Relaxed surfaces of AgGaMgTe3 (C2221)

Miller indices refer to the conventional cell with roughly a = 18.6 Å, b = 6.4 Å, c = 6.3 Å. A slab's termination, or an adsorbate's site, needn't be the most stable one. Unless it was free, the lattice is the bulk crystal's, which may come from another functional.

A (310) slab (6 Ag, 6 Ga, 6 Mg and 18 Te atoms), relaxed in r2SCAN+rVV10:
36
Lattice="6.3186 0 0 0 13.3299 0 0 0 25.6276" pbc="T T F"
Te 4.814 7.411 6.742
Te 4.864 3.183 7.164
Te 4.452 11.979 7.183
Ga 5.937 5.448 7.81
Ag 5.788 9.671 7.9
Mg 5.922 0.769 8.058
Ag 3.6 7.752 9.192
Mg 3.162 3.255 9.368
Te 1.622 5.568 9.43
Te 1.678 9.84 9.54
Ga 3.256 11.951 9.467
Te 1.82 0.857 9.627
Te 4.956 7.804 11.635
Te 4.803 12.072 11.63
Ag 0.006 1.08 11.737
Te 4.677 3.313 11.729
Ga 0.119 9.984 11.663
Mg 0.13 5.461 11.794
Mg 3.289 7.869 13.834
Te 1.517 10.017 13.898
Ag 3.165 12.25 13.891
Te 1.644 1.258 13.998
Ga 3.278 3.346 13.965
Te 1.797 5.526 13.993
Te 4.979 12.473 16
Te 4.838 3.49 16.088
Ga 0.097 1.379 16.161
Te 4.781 7.762 16.198
Mg 0.002 10.075 16.259
Ag 0.441 5.578 16.436
Mg 2.763 12.561 17.569
Ag 2.629 3.659 17.727
Ga 2.778 7.882 17.818
Te 1.293 1.351 18.445
Te 1.704 10.147 18.463
Te 1.654 5.919 18.885

A (310) slab (6 Ag, 6 Ga, 6 Mg and 18 Te atoms), relaxed in r2SCAN+rVV10:
36
Lattice="6.3186 0 0 0 13.3299 0 0 0 25.678" pbc="T T F"
Te 1.761 4.918 6.947
Te 1.391 9.452 6.908
Te 1.503 0.754 7.331
Mg 2.768 7.335 7.802
Ag 2.683 11.619 7.896
Ga 2.811 2.871 8.013
Ag 0.285 5.201 9.274
Mg 0.197 9.557 9.341
Ga 0.001 0.702 9.481
Te 4.886 2.945 9.537
Te 4.903 11.848 9.501
Te 4.788 7.333 9.649
Te 1.514 0.789 11.641
Te 1.678 5.296 11.72
Te 1.759 9.542 11.693
Mg 3.205 11.902 11.689
Ag 3.228 2.986 11.787
Ga 3.29 7.395 11.823
Ga 0.131 5.364 13.855
Ag 0.069 9.773 13.891
Mg 0.045 0.857 13.989
Te 4.918 3.217 13.984
Te 4.838 7.463 13.958
Te 4.673 11.97 14.037
Te 1.629 5.426 16.029
Te 1.726 9.814 16.141
Te 1.744 0.911 16.177
Ga 3.16 12.058 16.197
Mg 3.356 3.202 16.337
Ag 3.444 7.558 16.404
Ga 5.97 9.888 17.665
Ag 5.842 1.14 17.782
Mg 5.927 5.425 17.876
Te 4.662 12.005 18.347
Te 4.92 7.841 18.731
Te 4.55 3.307 18.77

A (011) slab (10 Ag, 10 Ga, 10 Mg and 30 Te atoms), relaxed in r2SCAN+rVV10:
60
Lattice="9.0056 0 0 0 18.4434 0 0 0 23.6661" pbc="T T F"
Te 2.518 9.154 6.743
Te 6.737 15.475 6.704
Te 2.139 3.027 7.097
Te 6.94 2.931 7.214
Te 6.789 9.333 7.394
Te 2.319 15.526 7.459
Ga 4.518 8.161 7.889
Mg 4.72 14.206 7.912
Mg 8.846 14.357 7.899
Ga 0.095 1.809 7.999
Ag 4.483 1.93 7.96
Ag 0.299 8.215 7.985
Ag 2.272 10.285 9.249
Ag 6.737 16.429 9.277
Mg 2.304 4.455 9.471
Mg 6.797 4.503 9.487
Te 4.527 6.135 9.483
Te 0.031 12.103 9.489
Ga 6.833 10.673 9.639
Te 4.578 12.053 9.634
Te 8.997 18.252 9.626
Te 0.07 6.104 9.708
Ga 2.286 16.913 9.669
Te 4.533 18.269 9.691
Ga 4.503 1.346 11.833
Ag 0 1.523 11.833
Te 2.401 2.952 11.841
Te 6.605 2.952 11.825
Ga 0 7.625 11.833
Ag 4.503 7.652 11.833
Te 2.16 9.166 11.832
Te 6.846 9.166 11.834
Mg 0 13.593 11.833
Mg 4.503 13.731 11.833
Te 2.2 15.314 11.811
Te 6.806 15.314 11.855
Te 8.935 6.104 13.958
Ga 2.173 10.673 14.027
Te 4.428 12.053 14.032
Ga 6.72 16.913 13.997
Te 0.009 18.252 14.04
Te 4.473 18.269 13.976
Mg 2.209 4.503 14.179
Mg 6.702 4.455 14.195
Te 4.479 6.135 14.183
Te 8.974 12.103 14.177
Ag 6.734 10.285 14.417
Ag 2.269 16.429 14.39
Ga 8.911 1.809 15.667
Ag 4.523 1.93 15.706
Ag 8.706 8.215 15.681
Ga 4.487 8.161 15.777
Mg 4.286 14.206 15.754
Mg 0.159 14.357 15.767
Te 6.687 15.526 16.207
Te 2.217 9.333 16.272
Te 2.065 2.931 16.452
Te 6.867 3.027 16.569
Te 6.488 9.154 16.923
Te 2.269 15.475 16.962

A (100) slab (4 Ag, 4 Ga, 4 Mg and 12 Te atoms), relaxed in r2SCAN+rVV10:
24
Lattice="6.3186 0 0 0 6.4169 0 0 0 32.6872" pbc="T T F"
Te 1.902 1.659 8.584
Te 4.416 4.758 8.584
Mg 0 0 9.5
Ag 0 3.208 9.947
Ga 3.159 0 10.129
Te 4.791 1.494 11.692
Te 1.528 4.923 11.692
Ga 0 0 13.23
Ag 3.159 3.208 13.217
Te 1.491 1.568 14.726
Te 4.827 4.849 14.726
Mg 3.159 0 16.291
Mg 0 3.208 16.396
Te 4.651 1.64 17.961
Te 1.668 4.777 17.961
Ag 0 0 19.47
Ga 3.159 3.208 19.458
Te 1.631 1.714 20.995
Te 4.687 4.702 20.995
Ga 0 3.208 22.559
Ag 3.159 0 22.741
Mg 3.159 3.208 23.187
Te 5.062 1.549 24.103
Te 1.257 4.868 24.103

A (510) slab (8 Ag, 8 Ga, 8 Mg and 24 Te atoms), relaxed in r2SCAN+rVV10 with the first 20 atoms held:
48
Lattice="6.3186 0 0 0 18.5039 0 0 0 28.6555" pbc="T T F"
Te 4.739 5.927 11.895
Mg 3.159 15.277 11.862
Ga 0 3.875 12.384
Te 1.711 12.999 12.5
Te 4.87 1.756 12.958
Ga 3.159 10.88 13.073
Te 1.58 8.828 13.563
Mg 0 17.981 13.596
Ag 3.159 6.596 14.088
Te 4.608 15.873 14.152
Te 1.448 4.445 14.504
Ag 0 13.722 14.567
Mg 3.159 2.337 15.06
Te 4.739 11.49 15.093
Ga 0 9.438 15.582
Te 1.711 0.058 15.698
Te 4.87 7.319 16.156
Ga 3.159 16.444 16.271
Mg 0 5.041 16.794
Te 1.58 14.392 16.761
Te 4.277 4.729 7.658
Te 4.744 0.161 8.285
Ag 5.597 2.662 8.89
Te 1.745 7.634 9.236
Mg 6.22 5.673 9.28
Te 4.778 14.696 9.67
Ga 3.051 5.489 9.803
Ga 5.902 17.016 9.765
Te 1.57 3.283 10.374
Ag 3.542 1.082 10.596
Te 4.341 10.263 10.821
Mg 5.832 12.498 10.994
Ag 6.316 8.364 11.297
Te 1.57 17.531 11.329
Te 4.729 2.787 17.327
Ag 3.156 11.954 17.358
Mg 2.673 7.82 17.662
Te 1.182 10.055 17.835
Ag 0.382 0.732 18.06
Te 4.729 17.035 18.281
Ga 2.742 3.302 18.89
Ga 6.21 14.829 18.852
Te 1.618 5.622 18.986
Te 4.905 12.684 19.42
Mg 3.061 14.645 19.376
Ag 2.438 17.657 19.765
Te 1.584 1.653 20.371
Te 1.118 15.589 20.998

A (301) slab (10 Ag, 10 Ga, 10 Mg and 30 Te atoms), relaxed in r2SCAN+rVV10 with the first 12 atoms held:
60
Lattice="6.4169 0 0 0 26.4476 0 0 0 23.5011" pbc="T T F"
Te 4.76 14.64 11.606
Mg 0 3.523 11.695
Ag 0 7.964 11.728
Te 4.866 19.151 11.712
Ga 0 25.555 11.686
Te 4.866 1.228 11.789
Te 4.743 10.19 11.751
Ag 0 12.415 11.773
Mg 0 16.856 11.807
Ga 0 21.272 11.815
Te 4.882 23.413 11.751
Te 4.76 5.739 11.895
Te 4.894 1.488 7.025
Te 4.571 19.327 6.977
Te 4.701 23.784 6.999
Te 4.77 5.699 7.231
Te 4.55 14.757 7.201
Te 4.518 10.245 7.296
Ga 6.033 3.615 7.944
Ag 5.815 17.079 7.949
Ag 5.902 12.537 7.95
Mg 5.865 21.428 7.954
Ga 5.938 25.753 7.957
Mg 5.955 8.115 8.056
Mg 3.262 18.96 9.309
Ag 3.424 1.3 9.425
Te 1.659 3.537 9.443
Ga 3.24 14.634 9.358
Ag 3.354 23.379 9.402
Te 1.542 25.63 9.535
Mg 3.225 5.881 9.623
Te 1.747 8.181 9.57
Ga 3.261 10.403 9.551
Te 1.678 12.487 9.552
Te 1.63 16.751 9.584
Te 1.579 21.244 9.708
Te 1.579 25.582 13.793
Te 1.63 3.628 13.917
Te 1.678 7.892 13.949
Ga 3.261 9.976 13.95
Te 1.747 12.198 13.931
Mg 3.225 14.498 13.878
Te 1.542 21.197 13.966
Ga 3.24 5.745 14.143
Te 1.659 16.842 14.059
Ag 3.424 19.079 14.076
Ag 3.354 23.447 14.099
Mg 3.262 1.419 14.192
Mg 5.955 12.264 15.445
Ga 5.938 21.074 15.544
Mg 5.865 25.399 15.547
Ag 5.815 3.3 15.552
Ag 5.902 7.842 15.551
Ga 6.033 16.764 15.557
Te 4.518 10.134 16.205
Te 4.55 5.622 16.3
Te 4.77 14.68 16.27
Te 4.571 1.052 16.524
Te 4.894 18.891 16.476
Te 4.701 23.043 16.502
